Relaxed structures from a DFT study of an O vacancy in amorphous In-Ga-Zn oxide (In:Ga:Zn = 3:2:1)

They can include metastable forms and reference structures, such as a clean host or a free molecule. Learned potentials proposed many of the starting structures, and made any amorphous part.

A periodic cell (Ga24In36O101Zn12, charge +2), relaxed in r2SCAN:
173
Lattice="12.9798 0 0 0 12.9798 0 0 0 12.9798" pbc="T T T"
O 2.384 3.281 0.016
In 1.551 10.891 -0.001
O 1.89 6.711 0.095
O 3.64 11.208 0.177
O 4.481 5.034 0.303
Ga 10.017 1.08 0.524
In 8.087 3.34 0.502
In 8.263 7.579 0.552
O 0.514 9.194 0.618
O 8.159 1.129 0.7
In 4.574 2.977 0.72
In 10.981 5.026 0.664
O 4.296 8.562 0.869
Zn 4.041 0.029 1.097
Ga 0.947 3.699 1.114
O 8.967 5.444 1.051
O 10.176 2.841 1.205
O 12.078 6.783 1.2
O 11.134 12.774 1.172
In 9.882 10.828 1.328
Ga 5.754 5.757 1.485
In 0.216 0.38 1.553
Zn 2.877 7.462 1.566
Ga 4.642 10.176 1.668
O 9.397 8.706 1.899
O 0.812 11.398 1.897
O 0.08 2.352 2.049
O 6.769 4.157 2.035
O 2.411 0.442 2.141
O 5.437 1.52 2.09
O 5.34 11.898 2.093
In 7.095 0.171 2.282
O 1.556 4.883 2.439
O 7.022 6.81 2.512
O 8.423 11.575 2.648
O 4.318 6.353 2.666
In 0.066 9.453 2.678
O 4.008 3.484 2.765
O 11.447 4.794 2.893
O 11.18 10.434 2.911
In 0.051 6.226 3.05
O 1.615 7.808 3.025
O 3.225 10.381 3.002
In 11.293 2.747 3.139
O 5.831 9.592 3.103
In 8.327 5.231 3.154
Ga 3.19 5.002 3.318
In 3.353 1.652 3.519
Zn 6.132 2.862 3.518
Ga 1.762 11.848 3.517
Ga 10.125 8.232 3.579
O 10.36 0.892 3.796
In 5.677 7.647 3.805
O 0.122 0.026 3.933
O 11.962 7.96 3.878
O 7.442 1.33 4.142
In 7.632 10.244 4.081
In 4.655 11.429 4.172
In 11.221 11.989 4.227
O 9.33 3.653 4.276
O 9.488 6.558 4.32
O 0.947 10.39 4.432
In 2.522 9.004 4.588
Ga 9.098 1.807 4.735
O 3.032 12.721 4.66
O 1.845 2.42 4.83
O 6.614 4.286 4.903
Zn 10.923 5.205 4.859
O 9.263 9.245 4.877
O 6.484 11.794 4.944
O 4.842 1.802 5.011
Ga 0.39 1.368 5.173
O 3.197 4.977 5.165
O 12.94 5.574 5.204
O 4.173 7.784 5.196
O 12.036 2.625 5.269
O 6.702 8.581 5.454
Zn 12.742 7.507 5.723
O 4.031 10.267 5.891
In 6.421 0.577 6.03
In 4.923 3.646 6.101
In 1.319 4.103 6.098
Zn 8.421 7.798 6.076
O 1.587 8.007 6.227
O 11.092 11.41 6.208
Zn 3.039 1.074 6.306
In 8.245 4.117 6.336
O 9.258 2.081 6.564
Ga 5.294 8.95 6.577
In 3.378 6.567 6.676
O 0.996 0.603 6.81
O 10.382 4.765 6.773
O 7.728 6.14 6.893
O 11.185 7.752 6.86
O 6.549 2.398 7.048
O 3.218 2.89 7.136
O 4.477 0.076 7.335
In 11.199 2.801 7.335
O 7.807 12.46 7.347
Ga 4.288 11.254 7.461
In 12.544 12.19 7.506
Zn 1.444 9.291 7.611
In 10.618 9.68 7.6
O 4.931 5.12 7.678
O 2.023 5.419 7.692
O 0.289 3.104 7.79
Ga 10.898 6.22 7.838
O 8.502 9.075 7.76
O 5.877 10.352 7.802
O 4.457 7.931 7.91
Ga 9.428 0.134 8.026
O 11.199 0.749 8.093
O 12.765 10.195 8.147
Ga 6.601 5.649 8.252
O 2.8 10.591 8.344
Ga 7.696 10.775 8.256
O 7.725 4.075 8.668
O 9.702 11.372 8.747
Ga 0.949 1.68 8.761
Ga 7.159 2.281 8.779
In 3.118 4.025 8.907
Zn 4.309 0.925 9.117
O 12.182 5.802 9.051
Zn 0.994 6.375 9.096
O 9.65 6.604 9.182
O 8.645 1.279 9.309
O 1.599 8.177 9.279
O 0.743 12.773 9.311
O 10.7 3.361 9.476
O 2.656 1.935 9.552
O 10.743 8.96 9.747
Ga 2.137 11.621 9.726
O 5.865 1.657 9.847
In 8.253 8.157 9.75
In 3.61 8.467 9.765
O 6.976 6.326 9.942
In 9.119 4.856 10.148
O 7.667 10.16 10.095
In 12.844 9.475 10.228
O 1.496 4.868 10.333
O 3.652 12.435 10.335
O 0.211 2.091 10.542
Ga 9.768 2.103 10.498
O 4.163 4.246 10.627
In 12.447 4.205 10.62
Zn 10.071 10.735 10.636
Ga 10.794 7.244 10.793
O 4.772 9.639 11.003
O 1.674 10.366 10.967
In 12.382 0.154 11.099
O 11.908 11.162 11.121
O 4.288 7.031 11.189
O 12.524 7.695 11.3
In 5.786 5.203 11.419
O 8.769 3.318 11.466
O 10.767 5.441 11.457
Ga 4.581 11.39 11.542
In 2.26 1.676 11.635
O 9.163 7.731 11.626
O 10.573 1.018 11.692
Zn 6.05 1.243 11.711
In 2.808 5.32 11.916
Ga 7.415 10.706 11.88
O 6.228 12.149 11.891
Ga 5.288 8.238 12.312
O 6.277 3.184 12.373
O 9.16 11.022 12.374
O 1.024 0.098 12.494
O 4.153 1.22 12.508
O 12.723 4.207 12.809
O 6.835 9.234 12.83
O 6.456 6.626 12.871
Ga 0.246 7.492 12.97

A periodic cell (Ga24In36O101Zn12, charge +2), relaxed in HSE06:
173
Lattice="12.9798 0 0 0 12.9798 0 0 0 12.9798" pbc="T T T"
O 2.378 3.286 0.011
In 1.553 10.902 0.011
O 1.91 6.725 0.071
O 3.633 11.222 0.192
O 4.487 5.029 0.309
Ga 10.019 1.09 0.509
In 8.09 3.339 0.483
In 8.276 7.583 0.519
O 0.53 9.204 0.636
O 8.164 1.134 0.694
In 4.584 2.982 0.727
In 10.998 5.031 0.653
O 4.3 8.583 0.879
O 8.989 5.456 1.019
Zn 4.032 0.043 1.119
Ga 0.941 3.695 1.117
O 10.167 2.847 1.191
O 12.109 6.766 1.188
O 11.131 12.788 1.158
In 9.864 10.837 1.339
Ga 5.77 5.747 1.495
In 0.207 0.382 1.561
Zn 2.884 7.458 1.564
Ga 4.622 10.192 1.692
O 9.417 8.698 1.862
O 0.816 11.416 1.895
O 0.066 2.347 2.04
O 6.802 4.158 2.039
O 5.46 1.535 2.073
O 5.326 11.909 2.126
O 2.407 0.462 2.164
In 7.09 0.182 2.266
O 1.566 4.886 2.428
O 7.022 6.796 2.536
O 8.379 11.566 2.622
O 4.324 6.342 2.666
In 0.052 9.468 2.677
O 4.005 3.471 2.766
O 11.478 4.782 2.869
O 11.178 10.473 2.904
In 0.063 6.23 3.038
O 1.611 7.813 3.02
O 3.222 10.39 3.024
In 11.281 2.743 3.126
In 8.379 5.244 3.093
O 5.821 9.589 3.104
Ga 3.196 4.993 3.319
In 3.33 1.665 3.545
Zn 6.139 2.856 3.528
Ga 1.75 11.856 3.525
Ga 10.111 8.216 3.554
O 10.354 0.89 3.816
In 5.668 7.651 3.799
O 11.954 7.968 3.848
O 0.116 0.031 3.945
O 7.438 1.302 4.146
In 7.602 10.253 4.067
O 9.33 3.659 4.212
In 4.635 11.442 4.19
In 11.229 11.994 4.25
O 9.517 6.537 4.277
O 0.94 10.384 4.412
In 2.506 9.002 4.585
Ga 9.083 1.831 4.717
O 3.015 12.719 4.666
O 1.828 2.429 4.847
Zn 10.951 5.2 4.838
O 9.213 9.224 4.823
O 4.824 1.782 5.016
O 6.606 4.23 4.956
O 6.459 11.772 4.973
Ga 0.376 1.377 5.184
O 3.191 4.972 5.164
O 12.961 5.583 5.186
O 4.155 7.784 5.179
O 12.012 2.619 5.254
O 6.67 8.574 5.455
Zn 12.743 7.521 5.699
O 4.013 10.266 5.895
In 6.423 0.555 6.034
In 4.937 3.603 6.138
In 1.33 4.112 6.104
Zn 8.392 7.831 6.087
O 1.584 8.023 6.23
O 11.127 11.369 6.211
Zn 3.031 1.066 6.32
In 8.278 4.164 6.305
O 9.218 2.189 6.527
Ga 5.265 8.949 6.566
In 3.382 6.556 6.657
O 0.977 0.598 6.807
O 10.414 4.787 6.76
O 7.735 6.145 6.893
O 11.208 7.767 6.872
O 6.483 2.318 7.091
O 3.213 2.894 7.152
In 11.18 2.799 7.309
O 4.458 0.06 7.351
O 7.826 12.424 7.36
Ga 4.275 11.245 7.468
In 12.543 12.192 7.51
Zn 1.455 9.283 7.64
In 10.645 9.674 7.638
O 4.941 5.117 7.67
O 2.037 5.421 7.694
O 0.274 3.091 7.765
Ga 10.919 6.231 7.836
O 8.523 9.072 7.768
O 5.861 10.336 7.798
O 4.428 7.929 7.896
O 11.161 0.742 8.016
Ga 9.425 0.075 8.082
Ga 6.612 5.626 8.245
O 12.778 10.21 8.179
Ga 7.677 10.741 8.254
O 2.79 10.609 8.355
O 7.733 4.06 8.642
Ga 0.945 1.698 8.773
Ga 7.165 2.269 8.78
O 9.725 11.343 8.782
In 3.122 4.031 8.911
Zn 4.318 0.924 9.129
O 12.184 5.833 9.075
Zn 1.009 6.377 9.107
O 9.654 6.594 9.171
O 8.657 1.275 9.308
O 1.626 8.179 9.31
O 0.733 12.793 9.313
O 10.709 3.359 9.465
O 2.652 1.947 9.568
Ga 2.127 11.635 9.73
In 8.265 8.137 9.75
In 3.636 8.439 9.768
O 10.765 8.949 9.755
O 5.881 1.647 9.862
O 6.983 6.309 9.932
In 9.136 4.846 10.121
O 7.649 10.126 10.083
In 12.85 9.492 10.249
O 1.499 4.864 10.34
O 3.636 12.443 10.354
O 0.203 2.098 10.541
Ga 9.774 2.111 10.491
In 12.453 4.208 10.622
O 4.168 4.285 10.617
Zn 10.09 10.718 10.667
Ga 10.819 7.228 10.777
O 4.741 9.64 11.016
O 1.65 10.405 10.985
In 12.394 0.163 11.117
O 11.917 11.18 11.129
O 4.319 7.035 11.199
O 12.525 7.723 11.318
O 8.77 3.328 11.446
In 5.784 5.222 11.429
O 10.78 5.43 11.442
In 2.263 1.682 11.643
O 9.179 7.712 11.605
Ga 4.564 11.389 11.551
O 10.581 1.027 11.68
Zn 6.039 1.246 11.721
In 2.809 5.302 11.927
Ga 7.41 10.692 11.863
O 6.219 12.126 11.889
Ga 5.284 8.246 12.326
O 6.28 3.206 12.378
O 9.148 10.998 12.383
O 1.023 0.123 12.505
O 4.147 1.236 12.524
O 12.722 4.195 12.806
O 6.851 9.207 12.797
O 6.464 6.617 12.89
Ga 0.267 7.507 12.974

A periodic cell (Ga24In36O101Zn12, charge +2), relaxed in r2SCAN:
173
Lattice="12.9798 0 0 0 12.9798 0 0 0 12.9798" pbc="T T T"
O 1.855 6.629 0.148
O 4.546 4.988 0.245
O 3.661 11.18 0.16
In 8.1 3.273 0.532
In 8.253 7.598 0.535
Ga 10.053 1.065 0.56
O 0.555 9.172 0.619
In 4.598 2.955 0.709
In 10.991 5.011 0.663
O 8.202 1.097 0.785
O 4.337 8.535 0.859
O 8.987 5.457 1.026
Ga 0.989 3.724 1.091
Zn 4.064 12.974 1.085
O 10.213 2.83 1.246
O 12.075 6.774 1.204
O 11.175 12.76 1.197
In 9.891 10.823 1.343
Ga 5.769 5.758 1.416
In 0.255 0.382 1.531
Zn 2.875 7.478 1.544
Ga 4.688 10.152 1.654
O 9.386 8.702 1.919
O 0.836 11.394 1.878
O 0.148 2.357 2.031
O 6.804 4.157 2.009
O 2.451 0.425 2.149
O 5.448 1.515 2.145
O 5.382 11.88 2.064
In 7.117 0.164 2.364
O 7.021 6.826 2.435
O 1.534 4.867 2.474
O 4.33 6.337 2.624
O 4.005 3.482 2.748
In 0.084 9.456 2.672
O 8.475 11.583 2.703
O 11.4 4.798 2.926
O 11.197 10.422 2.918
O 1.615 7.808 3.018
O 3.262 10.388 2.985
In 11.379 2.742 3.126
In 8.364 5.266 3.084
In 0.036 6.23 3.054
O 5.859 9.585 3.122
Ga 3.194 5.008 3.295
In 3.423 1.641 3.528
Zn 6.148 2.909 3.512
Ga 1.812 11.864 3.485
Ga 10.122 8.24 3.597
O 10.409 0.925 3.741
In 5.686 7.618 3.786
O 0.161 0.045 3.911
O 11.955 7.96 3.885
In 7.649 10.252 4.114
O 7.475 1.397 4.191
In 4.699 11.427 4.161
In 11.26 12.012 4.192
O 9.271 3.665 4.382
O 9.452 6.553 4.35
O 0.978 10.417 4.407
In 2.533 9.018 4.563
O 3.088 12.739 4.653
Ga 9.166 1.776 4.754
O 6.502 4.439 4.806
O 1.905 2.397 4.868
Zn 10.904 5.189 4.893
O 9.276 9.247 4.91
O 6.528 11.882 4.895
O 4.916 1.874 5.069
O 3.16 4.993 5.146
Ga 0.427 1.357 5.177
O 12.897 5.582 5.214
O 4.165 7.788 5.16
O 12.098 2.654 5.27
O 6.705 8.533 5.462
Zn 12.704 7.514 5.744
O 4.065 10.284 5.873
In 6.449 0.675 6.069
In 4.895 3.756 6.082
In 1.28 4.108 6.072
Zn 8.425 7.805 6.124
In 8.153 4.242 6.171
O 1.555 8.035 6.198
O 11.092 11.486 6.183
Zn 3.046 1.104 6.314
O 9.453 1.76 6.573
In 3.316 6.608 6.648
Ga 5.297 8.957 6.57
O 0.99 0.605 6.823
O 10.302 4.715 6.812
O 11.111 7.728 6.854
O 7.724 6.111 7.005
O 6.805 2.706 7.075
O 3.289 2.895 7.168
O 4.509 0.107 7.311
In 11.221 2.789 7.371
Ga 4.317 11.279 7.444
O 7.717 12.568 7.401
In 12.503 12.227 7.55
O 4.881 5.215 7.642
Zn 1.448 9.338 7.577
In 10.594 9.715 7.555
O 1.981 5.425 7.657
O 8.494 9.124 7.748
O 0.304 3.117 7.797
O 5.898 10.364 7.792
Ga 9.408 0.282 7.946
Ga 10.829 6.207 7.862
O 4.373 7.987 7.867
O 12.739 10.209 8.104
O 11.258 0.787 8.312
Ga 6.487 5.809 8.334
O 2.799 10.638 8.3
Ga 7.709 10.856 8.256
O 9.674 11.462 8.647
Ga 0.937 1.684 8.776
Ga 7.116 2.471 8.903
In 3.092 4.059 8.897
O 12.16 5.805 9.029
Zn 4.264 0.939 9.094
Zn 0.967 6.403 9.063
O 9.582 6.578 9.216
O 1.571 8.207 9.236
O 8.647 1.458 9.271
O 0.771 12.781 9.323
O 7.267 4.3 9.409
O 10.711 3.396 9.507
O 2.645 1.958 9.561
In 8.207 8.214 9.737
O 10.72 8.972 9.706
Ga 2.155 11.623 9.719
O 5.857 1.583 9.801
O 6.633 6.816 9.849
In 3.592 8.469 9.753
O 7.762 10.263 10.108
In 12.83 9.491 10.188
In 9.21 4.836 10.259
O 1.516 4.921 10.324
O 3.669 12.432 10.329
Ga 9.823 2.08 10.52
O 0.212 2.11 10.555
In 12.487 4.234 10.631
O 4.202 4.282 10.577
Zn 10.019 10.778 10.573
Ga 10.776 7.303 10.794
O 1.669 10.364 10.947
O 4.807 9.632 10.96
O 11.868 11.169 11.044
In 12.382 0.15 11.065
O 4.15 7.07 11.221
In 5.922 5.101 11.297
O 12.513 7.738 11.301
O 10.828 5.505 11.48
Ga 4.597 11.368 11.522
In 2.256 1.679 11.64
O 8.943 3.3 11.595
O 9.144 7.755 11.614
O 10.573 0.963 11.714
Zn 6.029 1.198 11.676
In 2.882 5.372 11.888
Ga 7.431 10.72 11.905
O 6.229 12.147 11.899
Ga 5.293 8.206 12.257
O 6.322 3.099 12.352
O 9.174 11.026 12.398
O 1.029 0.086 12.472
O 4.15 1.206 12.516
O 12.725 4.186 12.811
O 6.481 6.587 12.764
O 6.825 9.229 12.82
O 2.415 3.297 12.974
Ga 0.246 7.476 12.963
In 1.572 10.875 12.965

A periodic cell (Ga24In36O101Zn12, charge +2), relaxed in HSE06:
173
Lattice="12.9798 0 0 0 12.9798 0 0 0 12.9798" pbc="T T T"
O 1.854 6.637 0.132
O 4.54 4.984 0.244
O 3.658 11.199 0.154
In 8.091 3.272 0.509
In 8.243 7.601 0.52
Ga 10.059 1.089 0.553
O 0.557 9.186 0.622
In 4.607 2.962 0.714
In 10.985 5.018 0.665
O 8.214 1.118 0.792
O 4.322 8.553 0.873
O 8.987 5.462 1.022
Zn 4.061 0.002 1.099
Ga 0.988 3.741 1.097
O 10.214 2.843 1.247
O 12.078 6.773 1.19
O 11.185 12.789 1.177
In 9.881 10.845 1.345
Ga 5.762 5.752 1.417
In 0.257 0.386 1.543
Zn 2.867 7.466 1.55
Ga 4.665 10.167 1.671
O 9.392 8.705 1.883
O 0.849 11.411 1.869
O 0.164 2.358 2.032
O 6.808 4.149 1.997
O 5.468 1.524 2.131
O 5.368 11.883 2.092
O 2.458 0.439 2.175
In 7.108 0.17 2.332
O 6.997 6.816 2.446
O 1.526 4.879 2.491
O 4.316 6.315 2.63
O 3.967 3.455 2.731
In 0.068 9.477 2.661
O 8.426 11.575 2.658
O 11.424 4.786 2.909
O 11.203 10.481 2.899
In 0.025 6.253 3.034
O 1.59 7.826 3.013
O 3.257 10.393 3.007
In 11.4 2.741 3.113
In 8.346 5.256 3.062
O 5.843 9.575 3.125
Ga 3.192 4.983 3.313
Zn 6.172 2.883 3.522
Ga 1.827 11.865 3.48
In 3.432 1.637 3.556
Ga 10.086 8.211 3.563
O 10.473 0.934 3.78
In 5.659 7.615 3.785
O 0.191 0.064 3.922
O 11.927 7.984 3.852
In 7.625 10.256 4.075
O 7.504 1.348 4.188
In 4.693 11.411 4.187
In 11.321 12.012 4.226
O 9.455 6.524 4.294
O 9.271 3.651 4.377
O 0.968 10.42 4.385
In 2.503 9.013 4.573
Ga 9.182 1.763 4.749
O 3.099 12.733 4.651
O 6.512 4.418 4.806
O 9.213 9.217 4.85
Zn 10.885 5.186 4.864
O 6.518 11.839 4.921
O 4.959 1.872 5.041
O 1.974 2.381 5.001
O 4.116 7.763 5.133
Ga 0.46 1.351 5.209
O 3.144 4.926 5.166
O 12.866 5.631 5.187
O 12.187 2.711 5.263
O 6.656 8.489 5.47
Zn 12.671 7.568 5.717
O 4.051 10.264 5.884
In 1.153 4.141 6.013
In 6.457 0.644 6.062
In 4.942 3.715 6.113
In 8.168 4.253 6.149
Zn 8.39 7.837 6.14
O 1.532 8.037 6.208
O 11.135 11.455 6.193
Zn 3.049 1.068 6.338
O 9.511 1.725 6.557
In 3.317 6.568 6.627
Ga 5.269 8.94 6.574
O 0.986 0.559 6.827
O 10.319 4.709 6.805
O 11.1 7.742 6.865
O 7.755 6.101 7.003
O 6.876 2.7 7.052
O 4.547 0.059 7.272
O 3.623 2.697 7.394
In 11.223 2.785 7.378
O 7.728 12.559 7.399
Ga 4.324 11.254 7.465
O 4.906 5.239 7.591
O 1.989 5.35 7.62
Zn 1.462 9.321 7.615
In 10.609 9.712 7.607
In 12.507 12.219 7.577
O 0.315 3.085 7.779
O 8.509 9.129 7.757
O 5.898 10.329 7.798
Ga 9.416 0.279 7.947
Ga 10.832 6.208 7.858
O 4.316 7.981 7.851
O 12.743 10.207 8.141
O 11.27 0.787 8.312
Ga 6.507 5.792 8.319
O 2.789 10.657 8.308
Ga 7.707 10.85 8.253
O 9.677 11.462 8.647
Ga 0.883 1.693 8.844
Ga 7.133 2.476 8.887
In 3.074 4.034 8.901
Zn 4.237 1.093 8.964
O 12.174 5.789 9.004
Zn 0.982 6.384 9.041
O 9.596 6.581 9.221
O 8.661 1.465 9.261
O 1.59 8.188 9.265
O 7.288 4.303 9.395
O 0.755 12.796 9.35
O 10.712 3.404 9.503
O 2.58 1.981 9.627
In 8.202 8.208 9.737
O 10.72 8.981 9.725
Ga 2.167 11.657 9.723
O 5.856 1.594 9.759
O 6.635 6.815 9.824
In 3.608 8.443 9.755
O 7.76 10.252 10.103
In 9.224 4.838 10.246
In 12.828 9.513 10.214
O 1.512 4.92 10.324
O 3.685 12.47 10.295
Ga 9.827 2.09 10.514
O 4.201 4.344 10.546
O 0.149 2.121 10.586
In 12.483 4.253 10.648
Zn 10.011 10.784 10.587
Ga 10.768 7.314 10.803
O 4.768 9.641 10.965
O 1.646 10.412 10.953
In 12.373 0.151 11.102
O 11.857 11.183 11.052
O 4.161 7.078 11.238
In 5.91 5.125 11.3
O 12.498 7.765 11.312
O 10.833 5.511 11.474
Ga 4.579 11.391 11.497
Zn 5.974 1.21 11.626
O 8.949 3.315 11.586
O 9.129 7.743 11.605
O 10.559 0.969 11.707
In 2.245 1.682 11.675
In 2.881 5.375 11.884
Ga 7.417 10.72 11.896
O 6.216 12.142 11.888
O 6.313 3.12 12.336
Ga 5.274 8.227 12.273
O 9.156 11.018 12.408
O 1.023 0.107 12.489
O 4.14 1.225 12.534
O 12.716 4.198 12.824
O 6.473 6.584 12.774
O 6.822 9.22 12.797
O 2.403 3.314 12.968
Ga 0.249 7.492 12.963
In 1.581 10.882 12.969

A periodic cell (Ga24In36O101Zn12, charge +2), relaxed in r2SCAN:
173
Lattice="12.9798 0 0 0 12.9798 0 0 0 12.9798" pbc="T T T"
O 2.337 3.273 0.044
O 1.846 6.745 0.087
O 4.471 4.943 0.248
O 3.642 11.152 0.162
Ga 10.058 1.128 0.525
In 8.05 3.265 0.551
In 8.189 7.588 0.558
O 0.431 9.261 0.574
O 8.202 1.109 0.736
In 10.968 5.072 0.728
In 4.522 2.909 0.754
O 4.333 8.497 0.857
O 8.938 5.465 1.048
O 11.197 12.803 1.095
Zn 4.049 12.923 1.106
Ga 0.958 3.716 1.193
O 12.069 6.825 1.213
O 10.175 2.861 1.278
In 9.937 10.877 1.309
Ga 5.709 5.767 1.431
In 0.265 0.415 1.548
Zn 2.866 7.451 1.592
Ga 4.638 10.114 1.662
O 9.378 8.722 1.852
O 0.823 11.427 1.89
O 6.734 4.141 1.996
O 2.446 0.455 2.134
O 0.14 2.361 2.143
O 5.381 11.819 2.083
O 5.43 1.48 2.155
In 7.089 0.158 2.263
O 1.544 4.901 2.522
O 6.939 6.829 2.518
O 4.29 6.294 2.592
O 8.445 11.604 2.598
In 0.064 9.483 2.652
O 3.967 3.456 2.759
O 11.449 4.82 2.917
O 11.179 10.457 2.902
O 1.539 7.884 2.965
O 3.218 10.378 2.954
In 0.049 6.297 3.057
In 11.334 2.77 3.163
In 8.218 5.225 3.162
O 5.836 9.531 3.196
Ga 3.211 4.997 3.366
Zn 6.127 2.88 3.521
Ga 10.085 8.21 3.513
Ga 1.855 11.86 3.469
In 3.422 1.622 3.557
O 10.496 0.884 3.771
O 0.231 0.085 3.937
O 11.898 7.996 3.878
In 5.612 7.595 3.958
In 7.656 10.268 3.976
O 7.494 1.307 4.157
In 4.709 11.304 4.199
In 11.403 11.99 4.212
O 9.334 3.563 4.336
O 9.432 6.525 4.289
O 0.911 10.47 4.401
In 2.455 9.05 4.636
O 3.145 12.738 4.616
Ga 9.18 1.677 4.727
O 6.642 4.377 4.804
Zn 10.897 5.225 4.833
O 9.165 9.19 4.798
O 3.82 7.532 4.873
O 4.956 1.951 5.034
O 2.004 2.375 5.021
O 6.557 11.766 4.976
Ga 0.487 1.365 5.22
O 3.18 4.857 5.213
O 12.867 5.656 5.199
O 12.225 2.727 5.308
Zn 12.571 7.577 5.771
O 6.579 8.2 5.751
O 3.94 10.217 5.786
In 6.351 0.622 5.941
In 1.201 4.18 5.984
Zn 8.485 7.675 5.988
In 4.992 3.769 6.181
In 8.262 4.061 6.212
O 1.408 8.035 6.23
O 11.13 11.497 6.188
Zn 3.072 1.096 6.362
O 9.546 1.739 6.552
In 3.355 6.637 6.633
O 10.408 4.663 6.733
O 10.836 7.714 6.728
O 1.053 0.58 6.853
O 7.982 5.942 7.011
O 6.871 2.628 7.098
O 4.534 0.012 7.223
Ga 4.251 11.153 7.312
O 3.685 2.712 7.438
In 11.352 2.851 7.387
Ga 5.843 8.699 7.365
O 5.016 5.42 7.493
In 10.567 9.752 7.475
In 12.644 12.128 7.516
O 1.995 5.422 7.637
Zn 1.521 9.298 7.625
O 8.484 9.389 7.624
O 7.57 12.891 7.622
O 0.472 3.148 7.832
Ga 10.61 6.185 7.787
O 4.082 8.222 7.828
Ga 9.661 0.364 7.93
O 5.912 10.487 7.896
O 12.678 10.117 8.094
O 11.5 0.832 8.204
O 2.66 10.783 8.197
Ga 6.609 5.961 8.264
Ga 7.722 11.048 8.293
Ga 7.183 1.588 8.614
O 9.673 11.596 8.57
Ga 0.815 1.589 8.802
O 6.556 7.722 8.819
In 2.828 3.928 8.914
Zn 4.226 1.03 8.95
O 12.012 6.222 9.001
Zn 0.918 6.412 8.983
O 9.483 6.551 9.198
O 8.867 1.456 9.284
O 1.539 8.206 9.305
O 0.697 12.718 9.376
O 10.885 3.459 9.457
O 2.538 1.829 9.568
In 8.387 8.388 9.617
O 10.591 8.982 9.676
Ga 2.181 11.666 9.723
O 5.866 1.487 9.786
O 7.025 5.053 9.839
In 3.546 8.35 9.831
O 7.863 10.412 10.131
In 12.813 9.57 10.195
O 1.34 4.965 10.319
O 3.716 12.424 10.309
Ga 11.006 7.159 10.427
Ga 9.83 2.392 10.515
Zn 9.956 10.869 10.55
O 0.197 2.092 10.613
O 3.907 4.09 10.641
In 12.428 4.171 10.758
In 8.84 5.407 10.871
O 1.655 10.408 10.947
O 4.757 9.553 10.997
O 11.782 11.214 11.014
In 12.31 0.186 11.134
O 4.275 6.905 11.166
O 12.482 7.849 11.296
In 5.656 4.879 11.374
O 10.894 5.551 11.5
O 8.907 7.452 11.515
Ga 4.565 11.317 11.508
O 8.869 3.498 11.607
Zn 5.946 1.146 11.675
O 10.553 1.18 11.688
In 2.235 1.665 11.65
In 2.729 5.313 11.926
Ga 7.417 10.728 11.945
O 6.184 12.109 11.942
Ga 5.302 8.139 12.275
O 6.246 2.999 12.398
O 9.163 11.04 12.409
O 0.996 0.084 12.491
O 4.097 1.174 12.544
O 6.437 6.536 12.785
O 6.828 9.205 12.806
O 12.693 4.183 12.914
Ga 0.199 7.55 12.951
In 1.55 10.907 12.968
